Relaxed surfaces of Sc3O (P6322)

Miller indices refer to the conventional cell with roughly a = 5.5 Å, c = 5.2 Å. A slab's termination, or an adsorbate's site, needn't be the most stable one. Unless it was free, the lattice is the bulk crystal's, which may come from another functional.

A (0001) slab (12 O and 36 Sc atoms), relaxed in PBEsol:
48
Lattice="5.5739 0 0 0 9.6543 0 0 0 30.3072" pbc="T T F"
O 0.012 3.222 7.798
Sc 0.988 1.72 8.665
Sc 3.833 3.127 8.743
Sc 0.803 4.822 8.672
Sc 3.684 0.041 8.832
Sc 3.769 6.451 8.826
Sc 0.849 7.976 8.752
O 2.765 1.614 10.015
O 0.025 6.427 10.023
Sc 4.61 1.675 11.309
Sc 1.826 3.132 11.289
Sc 4.745 4.828 11.3
Sc 1.811 6.519 11.283
Sc 4.593 7.977 11.296
Sc 1.928 9.653 11.286
O 0.014 3.217 12.592
O 2.774 8.047 12.588
Sc 0.981 1.694 13.875
Sc 3.77 3.134 13.869
Sc 0.839 4.826 13.872
Sc 3.755 6.517 13.865
Sc 0.972 7.968 13.868
Sc 3.617 9.651 13.863
O 2.798 1.608 15.153
O 5.563 6.435 15.154
Sc 1.948 -0.001 16.436
Sc 4.606 1.69 16.442
Sc 1.815 3.141 16.439
Sc 4.744 4.824 16.444
Sc 1.806 6.521 16.432
Sc 4.59 7.961 16.438
O 0.013 3.22 17.72
O 2.773 8.044 17.715
Sc 3.616 0.001 19.008
Sc 0.976 1.692 19.025
Sc 3.768 3.15 19.011
Sc 0.859 4.825 19.022
Sc 3.751 6.503 18.998
Sc 0.961 7.959 19.018
O 2.762 1.6 20.284
O 0.022 6.441 20.292
Sc 4.592 1.624 21.481
Sc 4.677 4.868 21.475
Sc 1.938 3.149 21.555
Sc 1.799 6.547 21.642
Sc 4.528 7.954 21.565
Sc 1.984 9.65 21.635
O 2.775 8.049 22.509

A (11-21) slab (10 O and 30 Sc atoms), relaxed in PBEsol with the first 16 atoms held:
40
Lattice="7.5792 0 0 1.4304 7.443 0 0 0 26.1679" pbc="T T F"
O 6.09 7.118 11.369
Sc 6.655 3.306 12.349
Sc 4.503 5.911 12.349
Sc 1.023 0.845 12.472
O 2.3 6.075 12.594
Sc 7.677 6.342 12.716
Sc 4.197 1.276 12.839
Sc 2.045 3.881 12.839
O 0.56 2.55 13.819
Sc 6.552 1.343 14.799
Sc 2.556 6.181 14.799
Sc 4.503 3.72 14.921
O 4.35 1.507 15.044
Sc 2.148 1.774 15.166
Sc 7.677 4.151 15.289
Sc 5.525 6.756 15.289
Sc 5.058 0.149 7.538
O 2.953 0.358 7.621
Sc 1.126 5.074 7.615
Sc 3.077 2.535 7.684
Sc 0.801 0.555 7.962
Sc 6.245 3.081 7.995
Sc 4.087 5.612 7.972
O 2.618 4.237 8.921
Sc 1.008 3.016 9.902
Sc 3.17 0.431 9.95
Sc 6.543 5.434 9.974
O 6.376 3.187 10.149
Sc 6.126 1.001 10.323
Sc 4.203 3.475 10.272
Sc 2.162 5.854 10.385
O 4.045 5.417 16.274
Sc 4.49 1.625 17.239
Sc 2.447 4.245 17.244
Sc 7.988 6.534 17.346
Sc 5.635 4.646 17.491
O 7.801 4.372 17.618
Sc 3.547 7.028 17.559
Sc 7.67 2.25 17.695
O 6.233 0.966 17.965

A (22-41) slab (16 O and 48 Sc atoms), relaxed in PBEsol with the first 25 atoms held:
64
Lattice="9.6543 0 0 4.8272 10.6429 0 0 0 25.1883" pbc="T T F"
Sc 4.827 4.738 10.61
Sc 7.965 4.701 10.745
Sc 11.344 4.701 10.745
O 12.872 8.674 10.812
Sc 3.138 2.004 10.879
Sc 6.517 2.004 10.879
Sc 9.654 1.967 11.014
O 1.609 0.509 11.485
Sc 4.827 9.694 11.955
Sc 7.965 9.658 12.09
Sc 11.344 9.658 12.09
O 8.045 2.988 12.157
Sc 6.517 6.96 12.224
Sc 12.792 6.96 12.224
Sc 9.654 6.924 12.359
O 11.263 5.466 12.829
Sc 9.654 4.008 13.3
Sc 3.138 3.971 13.435
Sc 6.517 3.971 13.435
O 8.045 7.944 13.502
Sc 1.69 1.274 13.569
Sc 7.965 1.274 13.569
Sc 4.827 1.238 13.704
O 11.263 10.422 14.174
Sc 9.654 8.964 14.645
O 11.252 6.585 7.946
Sc 9.681 5.439 8.04
Sc 3.187 5.392 8.072
Sc 6.437 5.49 8.117
Sc 8 2.692 8.294
Sc 1.69 2.778 8.274
Sc 4.88 2.776 8.399
O 6.49 1.298 8.676
Sc 9.789 10.567 9.316
Sc 12.795 10.41 9.447
Sc 6.364 10.499 9.413
O 3.234 3.717 9.481
Sc 11.357 7.719 9.58
Sc 8.003 7.635 9.726
O 8.104 9.609 9.663
Sc 4.834 7.628 9.766
O 6.441 6.173 10.151
Sc 6.522 8.922 14.743
Sc 12.803 8.859 14.763
O 3.224 2.247 14.87
Sc 11.339 6.173 14.944
Sc 4.827 6.165 15.015
Sc 7.971 6.267 14.976
O 6.453 4.749 15.492
Sc 4.825 3.298 15.915
O 8.098 1.3 15.983
Sc 1.638 3.259 15.97
Sc 8.007 3.283 15.969
Sc 6.374 0.388 16.241
Sc 3.121 0.56 16.23
O 12.895 7.169 16.152
Sc 9.79 0.373 16.364
O 6.488 9.624 16.964
Sc 4.88 8.124 17.23
Sc 11.329 8.041 17.36
Sc 8.012 8.236 17.371
Sc 6.434 5.444 17.529
Sc 3.238 5.471 17.542
Sc 9.664 5.474 17.559

A (11-22) slab (12 O and 36 Sc atoms), relaxed in PBEsol:
48
Lattice="7.5792 0 0 0 9.6543 0 0 0 25.0979" pbc="T T F"
Sc 1.104 6.561 7.613
Sc 1.269 3.192 7.715
O 2.969 8.057 7.713
Sc 1.438 9.532 7.669
Sc 4.563 6.588 7.992
O 6.628 6.442 8.068
Sc 4.468 3.146 8.21
Sc 4.389 9.646 8.265
Sc 6.906 4.83 9.406
Sc 6.884 1.679 9.486
Sc 6.886 7.996 9.532
O 4.658 1.589 9.656
O 0.828 3.232 9.758
Sc 2.434 1.659 9.993
Sc 2.382 4.83 9.996
Sc 2.454 7.937 9.983
Sc 4.9 9.65 11.234
Sc 4.803 3.127 11.289
Sc 4.805 6.524 11.316
O 2.627 6.417 11.573
O 6.367 8.048 11.652
Sc 0.426 3.14 11.909
Sc 0.425 6.505 11.907
Sc 0.301 0.007 12.014
Sc 2.87 4.834 13.084
Sc 2.746 1.678 13.191
Sc 2.745 7.967 13.189
O 4.383 3.221 13.446
O 0.544 1.59 13.524
Sc 5.945 1.697 13.782
Sc 5.947 7.954 13.809
Sc 5.849 4.822 13.864
Sc 0.788 0.002 15.102
Sc 0.716 3.11 15.115
Sc 0.737 6.486 15.105
O 2.343 8.059 15.34
O 6.092 6.416 15.442
Sc 3.864 3.169 15.566
Sc 3.866 6.506 15.612
Sc 3.844 0.003 15.691
Sc 6.361 4.819 16.833
Sc 6.281 7.974 16.888
O 4.122 1.615 17.03
Sc 6.187 1.761 17.106
O 0.202 3.23 17.385
Sc 1.732 4.704 17.429
Sc 1.901 8.019 17.383
Sc 2.066 1.733 17.485

A (21-32) slab (14 O and 42 Sc atoms), relaxed in PBEsol with the first 21 atoms held:
56
Lattice="7.5792 0 0 0.6192 12.2584 0 0 0 25.1377" pbc="T T F"
O 3.229 5.444 10.747
Sc 2.974 7.642 10.945
Sc 5.431 5.555 11.02
Sc 7.584 8.108 11.54
Sc 5.126 10.195 11.466
O 7.019 4.177 11.738
Sc 1.951 10.544 11.912
Sc 6.557 0.24 12.061
O 1.18 0.478 12.234
Sc 0.924 2.677 12.433
Sc 3.382 0.589 12.507
Sc 5.534 3.142 13.028
Sc 3.077 5.229 12.953
O 5.588 11.469 13.226
Sc 7.481 5.578 13.399
Sc 5.126 7.533 13.548
O 7.328 7.771 13.722
Sc 7.073 9.969 13.92
Sc 1.951 7.882 13.994
Sc 1.027 0.264 14.44
Sc 4.104 10.435 14.515
Sc 6.997 1.034 7.712
Sc 4.566 2.827 7.743
O 6.739 3.116 7.737
Sc 1.391 3.155 8.144
Sc 6.513 5.216 8.076
Sc 3.382 5.721 8.631
Sc 0.948 7.833 8.637
O 2.997 1.889 8.8
Sc 5.437 8.255 9.092
Sc 3.055 10.152 9.149
O 5.198 10.417 9.192
Sc 4.426 0.352 9.438
Sc 7.388 10.522 9.544
Sc 6.597 2.87 10.041
Sc 1.45 0.833 10.062
O 1.483 9.17 10.225
Sc 3.405 3.264 10.484
Sc 1.006 5.208 10.537
O 3.541 6.51 14.741
Sc 5.417 0.593 14.959
Sc 3.057 2.582 15.059
O 5.283 2.848 15.193
Sc 5.041 5.032 15.343
Sc 7.476 2.924 15.457
Sc 2.096 5.446 15.897
Sc 7.204 7.439 15.898
O 1.477 1.564 16.172
Sc 3.991 7.962 16.263
Sc 1.689 9.941 16.486
Sc 2.948 0.033 16.814
O 3.851 10.069 16.81
O 7.495 9.126 16.925
Sc 5.972 10.336 16.954
Sc 5.077 2.576 17.24
Sc 7.601 0.649 17.305

A (21-31) slab (12 O and 36 Sc atoms), relaxed in PBEsol with the first 18 atoms held:
48
Lattice="7.5792 0 0 -2.6688 10.6047 0 0 0 24.8715" pbc="T T F"
Sc -0.004 8.419 10.545
Sc -1.027 5.38 10.888
Sc 2.148 5.884 11.146
Sc 1.023 3.039 11.318
O 6.4 3.255 11.519
Sc 4.197 3.544 11.576
O -1.489 7.35 11.805
Sc 3.175 0.504 11.92
Sc 6.144 1.177 12.264
Sc 2.453 8.743 12.608
Sc -1.951 9.247 12.866
Sc 4.503 6.402 13.037
O 2.3 6.618 13.238
Sc 0.098 6.906 13.295
O 4.66 0.108 13.525
Sc -0.924 3.867 13.639
Sc 2.045 4.54 13.983
Sc 1.023 1.501 14.327
Sc 4.422 9.375 7.623
Sc 0.1 9.826 7.751
Sc -1.1 7.025 7.97
O 4.365 7.225 8.022
Sc 2.203 7.415 8.312
Sc 1.104 4.512 8.64
O 6.693 0.494 8.655
Sc 4.11 5.131 8.848
Sc 3.045 2.049 9.286
Sc 6.303 2.453 9.403
Sc 2.432 10.21 9.672
O 0.254 10.513 9.765
Sc 0.739 0.208 9.927
O 2.631 4.009 10.06
Sc 4.601 7.757 10.26
Sc 4.22 1.99 14.55
Sc 0.43 9.833 14.753
O -1.772 9.973 15.035
Sc 3.564 10.284 14.968
O 0.586 3.445 15.246
Sc 2.366 7.305 15.355
O 4.188 6.528 15.502
Sc -1.945 7.863 15.563
Sc 4.496 4.644 16.006
Sc 0.133 5.27 16.219
Sc 6.577 2.5 16.445
Sc 2.153 2.844 16.677
O 4.345 2.565 16.776
Sc 0.951 0.047 17.024
Sc 4.271 0.552 17.25

A (10-10) slab (6 O and 18 Sc atoms), relaxed in PBEsol:
24
Lattice="5.1357 0 0 0 5.5739 0 0 0 27.9335" pbc="T T F"
Sc 2.466 1.205 7.476
Sc 0.102 4.369 7.476
O 1.284 2.787 7.758
Sc 5.048 1.847 9.157
Sc 2.656 3.727 9.157
Sc 2.54 1.003 10.807
O 3.852 2.787 10.781
Sc 0.028 4.571 10.807
Sc 5.128 1.793 12.275
Sc 2.575 3.781 12.275
O 1.284 0 12.353
Sc 2.568 0.835 13.967
Sc 0 4.739 13.967
O 3.852 0 15.581
Sc 0.007 1.793 15.658
Sc 2.56 3.781 15.658
Sc 2.596 1.003 17.126
Sc 5.107 4.571 17.126
O 1.284 2.787 17.153
Sc 0.088 1.847 18.776
Sc 2.48 3.727 18.776
O 3.852 2.787 20.176
Sc 2.67 1.205 20.457
Sc 5.034 4.369 20.457

A (21-31) slab (24 O and 72 Sc atoms), relaxed in PBEsol with the first 34 atoms held:
96
Lattice="10.9354 0 0 3.6994 14.7001 0 0 0 25.2154" pbc="T T F"
Sc 8.165 0.063 10.888
Sc 10.015 7.413 10.888
Sc 5.468 1.797 11.232
Sc 7.317 9.147 11.232
Sc 7.032 5.945 11.49
Sc 8.881 13.295 11.49
Sc 2.698 0.38 11.662
Sc 4.547 7.73 11.662
O 3.444 2.463 11.863
Sc 4.262 4.528 11.92
O 5.294 9.813 11.863
Sc 6.111 11.878 11.92
O 7.491 1.764 12.149
O 9.341 9.114 12.149
Sc 12.499 6.262 12.264
Sc 14.349 13.612 12.264
Sc 1.492 3.218 12.608
Sc 3.341 10.568 12.608
Sc 9.729 4.951 12.952
Sc 11.579 12.301 12.952
Sc 9.444 1.749 13.209
Sc 11.293 9.099 13.209
Sc 6.959 3.535 13.381
Sc 8.809 10.885 13.381
Sc 6.674 0.333 13.639
O 7.706 5.618 13.582
Sc 8.523 7.683 13.639
O 9.556 12.968 13.582
O 11.753 4.918 13.868
O 13.603 12.268 13.868
Sc 3.976 2.066 13.983
Sc 5.826 9.416 13.983
Sc 5.753 6.372 14.327
Sc 7.603 13.722 14.327
Sc 1.412 1.154 7.596
Sc 9.763 2.831 7.924
Sc 11.724 10.235 7.977
Sc 11.354 6.962 8.109
Sc 13.254 14.363 8.08
Sc 7.022 1.467 8.307
Sc 8.93 8.825 8.307
O 7.749 3.466 8.376
O 9.629 10.824 8.365
O 0.838 2.736 8.721
Sc 8.511 5.517 8.674
Sc 10.349 12.846 8.658
Sc 5.97 7.299 8.979
O 13.484 10.194 9.016
Sc 7.783 14.69 8.983
Sc 5.821 4.237 9.194
Sc 7.648 11.624 9.176
Sc 3.103 6.024 9.628
Sc 4.91 13.416 9.577
Sc 4.535 10.092 9.748
Sc 2.808 2.76 9.805
Sc 11.237 4.511 9.922
Sc 13.003 11.981 10.017
O 11.981 6.628 10.101
O 13.807 14.009 10.152
Sc 10.935 1.353 10.26
Sc 12.802 8.694 10.287
O 5.098 5.943 10.405
O 6.928 13.298 10.397
Sc 8.265 3.106 10.606
Sc 10.09 10.461 10.596
Sc 3.016 8.139 14.643
Sc 1.194 0.798 14.655
Sc 2.812 4.912 14.833
Sc 4.599 12.241 14.898
Sc 11.267 6.681 15.085
Sc 13.13 13.992 15.073
Sc 10.929 3.459 15.265
Sc 12.79 10.867 15.313
O 10.113 1.384 15.351
O 11.917 8.76 15.373
O 3.172 0.732 15.581
O 5.007 8.039 15.612
Sc 8.304 5.347 15.687
Sc 10.215 12.758 15.699
O 8.953 11.208 15.768
Sc 9.91 9.488 15.893
Sc 8.143 1.996 15.974
Sc 5.416 3.893 16.279
O 7.38 3.742 16.371
Sc 7.075 11.339 16.375
Sc 5.036 0.708 16.559
Sc 6.882 8.035 16.576
Sc 2.687 2.617 16.799
Sc 4.48 9.811 16.791
O 3.576 4.547 16.887
Sc 4.01 6.577 16.953
Sc 5.908 14.069 17.005
O 5.107 11.974 17.114
Sc 10.725 1.083 17.37
Sc 12.547 8.664 17.35
Sc 3.178 12.537 17.597

A (11-20) slab (8 O and 24 Sc atoms), relaxed in PBEsol:
32
Lattice="5.1357 0 0 0 9.6543 0 0 0 26.0479" pbc="T T F"
Sc 5.065 4.962 8.294
Sc 5.04 1.485 8.402
Sc 0.102 8.061 8.476
O 0.689 3.255 8.765
Sc 2.597 3.163 9.359
Sc 2.559 6.442 9.437
Sc 2.602 9.643 9.519
O 3.915 1.641 10.197
O 1.32 8.043 10.238
Sc 0.049 0.009 11.064
Sc 0.161 3.166 11.096
Sc 0.001 6.508 11.149
Sc 2.653 1.723 12.066
Sc 2.611 7.944 12.101
Sc 2.646 4.825 12.21
O 1.344 3.239 13.008
O 3.912 6.415 13.04
Sc 0.078 4.829 13.838
Sc 0.044 1.71 13.947
Sc 0.086 7.931 13.982
Sc 2.569 3.147 14.899
Sc 2.728 6.488 14.952
Sc 2.617 9.645 14.983
O 3.888 1.612 15.81
O 1.347 8.013 15.851
Sc 0.034 0.011 16.529
Sc 5.127 3.212 16.611
Sc 0.029 6.491 16.689
O 3.256 6.4 17.283
Sc 2.67 1.593 17.572
Sc 2.472 8.169 17.646
Sc 2.497 4.693 17.754

A (30-32) slab (16 O and 48 Sc atoms), relaxed in PBEsol:
64
Lattice="5.5739 0 0 0 18.1821 0 0 0 25.8079" pbc="T T F"
Sc 3.682 1.797 8.211
Sc 4.631 4.824 8.247
Sc 3.599 13.622 8.236
Sc 3.787 7.844 8.301
Sc 4.961 16.542 8.304
Sc 4.476 10.73 8.377
O 4.865 0.291 8.675
O 5.527 8.943 8.804
O 2.719 11.868 8.837
Sc 0.824 7.03 9.439
Sc 1.776 10.028 9.442
Sc 1.012 0.907 9.524
Sc 1.865 3.888 9.54
Sc 0.902 12.961 9.615
Sc 2.08 15.955 9.623
O 2.869 1.941 10.111
O 0.076 5.019 10.082
Sc 3.745 18.123 10.736
Sc 4.642 3.176 10.795
Sc 3.806 6.082 10.891
Sc 4.713 9.124 10.946
Sc 3.762 12.148 10.904
Sc 4.625 15.054 10.969
O 0.019 13.172 11.608
O 2.868 16.204 11.606
Sc 1.023 5.271 12.09
Sc 1.995 2.179 12.157
Sc 1.839 14.317 12.243
Sc 1.812 8.23 12.257
Sc 0.854 11.252 12.263
Sc 1.053 17.277 12.273
O 2.801 6.322 12.846
O 0.014 9.297 12.962
Sc 3.641 4.367 13.544
Sc 3.84 16.524 13.535
Sc 4.626 1.302 13.565
Sc 4.599 7.389 13.551
Sc 3.81 10.347 13.718
Sc 4.782 13.44 13.651
O 2.806 2.447 14.2
O 0.081 17.597 14.202
Sc 1.838 0.565 14.839
Sc 0.975 3.471 14.904
Sc 1.926 6.495 14.862
Sc 1.019 9.537 14.917
Sc 1.855 12.442 15.013
Sc 0.958 15.678 15.072
O 2.863 10.6 15.726
O 0.082 13.678 15.697
Sc 3.689 2.658 16.193
Sc 4.867 17.847 16.184
Sc 4.652 11.731 16.268
Sc 3.799 14.712 16.284
Sc 4.563 5.591 16.366
Sc 3.611 8.589 16.369
O 5.506 3.751 16.971
O 2.74 6.676 17.004
O 2.078 15.328 17.133
Sc 1.689 4.889 17.43
Sc 1 7.775 17.507
Sc 2.174 17.259 17.504
Sc 0.812 1.997 17.572
Sc 1.844 10.794 17.561
Sc 0.895 13.822 17.597
